Relaxed surfaces of ZrAuGa2 (P4/mmm)

Miller indices refer to the conventional cell with roughly a = 4.2 Å, c = 3.9 Å. A slab's termination, or an adsorbate's site, needn't be the most stable one. Unless it was free, the lattice is the bulk crystal's, which may come from another functional.

A (111) slab (7 Au, 14 Ga and 7 Zr atoms), relaxed in PBEsol:
28
Lattice="5.7315 0 0 2.7001 5.0557 0 0 0 29.1529" pbc="T T F"
Ga 4.468 0.826 7.367
Au 1.556 0.933 7.433
Ga 2.833 3.552 7.367
Zr 5.704 3.42 7.67
Zr 2.996 1.797 9.768
Au 7.279 4.364 9.839
Ga 5.862 1.779 9.898
Ga 4.331 4.333 9.898
Ga 3.189 0.194 12.189
Ga 1.673 2.722 12.189
Au 4.527 2.714 12.193
Zr 0.326 0.196 12.264
Au 1.847 1.107 14.576
Ga 4.713 1.107 14.576
Ga 3.197 3.635 14.576
Zr 6.063 3.635 14.576
Zr 3.368 2.019 16.889
Ga 6.237 2.021 16.964
Ga 4.721 4.549 16.964
Au 7.599 4.556 16.96
Ga 3.563 0.436 19.255
Ga 2.064 2.938 19.255
Au 4.847 2.906 19.314
Zr 0.697 0.418 19.385
Zr 6.421 3.85 21.483
Au 2.137 1.282 21.72
Ga 4.957 1.389 21.786
Ga 3.561 3.719 21.786

A (100) slab (4 Au, 8 Ga and 4 Zr atoms), relaxed in PBEsol with the first 8 atoms held:
16
Lattice="3.934 0 0 0 4.1683 0 0 0 29.589" pbc="T T F"
Zr 0 0 11.668
Ga 1.967 2.084 11.668
Ga 1.967 0 13.752
Au 0 2.084 13.752
Zr 0 0 15.837
Ga 1.967 2.084 15.837
Ga 1.967 0 17.921
Au 0 2.084 17.921
Ga 1.967 2.084 7.446
Zr 0 0 7.564
Au 0 2.084 9.513
Ga 1.967 0 9.581
Zr 0 0 20.013
Ga 1.967 2.084 19.985
Ga 1.967 0 22.097
Au 0 2.084 22.062

A (101) slab (10 Au, 20 Ga and 10 Zr atoms), relaxed in PBEsol:
40
Lattice="5.7315 0 0 0 8.3366 0 0 0 29.3049" pbc="T T F"
Au 1.492 6.252 7.664
Ga 4.236 6.252 7.726
Ga 2.881 4.179 8.775
Ga 2.881 8.326 8.775
Zr 0.021 4.27 9.046
Zr 0.021 8.235 9.046
Au 4.139 2.084 9.862
Ga 1.381 2.084 10.18
Au 4.159 6.252 10.433
Ga 1.399 6.252 10.504
Zr 2.741 0.098 11.776
Ga 5.596 0.081 11.812
Zr 2.741 4.07 11.776
Ga 5.596 4.087 11.812
Au 1.187 2.084 13.243
Ga 4.067 2.084 13.248
Au 1.198 6.252 13.213
Ga 4.061 6.252 13.191
Ga 2.535 0 14.652
Zr 5.4 0 14.652
Ga 2.535 4.168 14.652
Zr 5.4 4.168 14.652
Ga 1.008 2.084 16.114
Au 3.871 2.084 16.092
Ga 1.002 6.252 16.057
Au 3.882 6.252 16.062
Ga 5.205 4.249 17.493
Zr 2.328 4.266 17.529
Zr 2.328 8.239 17.529
Ga 5.205 8.256 17.493
Ga 3.67 2.084 18.801
Au 0.91 2.084 18.872
Ga 3.688 6.252 19.124
Au 0.93 6.252 19.442
Zr 5.048 0.102 20.259
Zr 5.048 4.067 20.259
Ga 2.188 0.01 20.53
Ga 2.188 4.158 20.53
Ga 0.833 2.084 21.579
Au 3.577 2.084 21.641

A (110) slab (10 Au, 20 Ga and 10 Zr atoms), relaxed in PBEsol:
40
Lattice="5.8948 0 0 0 7.8679 0 0 0 29.7371" pbc="T T F"
Ga 1.654 5.901 7.832
Ga 4.24 5.901 7.832
Au 2.947 0.066 8.912
Au 2.947 3.868 8.912
Zr 0 4.078 9.096
Zr 0 7.724 9.096
Ga 1.51 1.967 10.2
Ga 4.385 1.967 10.2
Ga 1.463 5.901 10.629
Ga 4.432 5.901 10.629
Au 0 0.028 11.916
Zr 2.947 0.044 11.897
Au 0 3.906 11.916
Zr 2.947 3.89 11.897
Ga 1.454 1.967 13.348
Ga 4.441 1.967 13.348
Ga 1.5 5.901 13.46
Ga 4.395 5.901 13.46
Zr 0 0 14.869
Au 2.947 0 14.869
Zr 0 3.934 14.869
Au 2.947 3.934 14.869
Ga 1.5 1.967 16.277
Ga 4.395 1.967 16.277
Ga 1.454 5.901 16.389
Ga 4.441 5.901 16.389
Au 0 3.962 17.822
Zr 2.947 3.978 17.84
Au 0 7.84 17.822
Zr 2.947 7.824 17.84
Ga 1.463 1.967 19.108
Ga 4.432 1.967 19.108
Ga 1.51 5.901 19.537
Ga 4.385 5.901 19.537
Zr 0 0.144 20.641
Zr 0 3.79 20.641
Au 2.947 4 20.826
Au 2.947 7.802 20.826
Ga 1.654 1.967 21.905
Ga 4.24 1.967 21.905
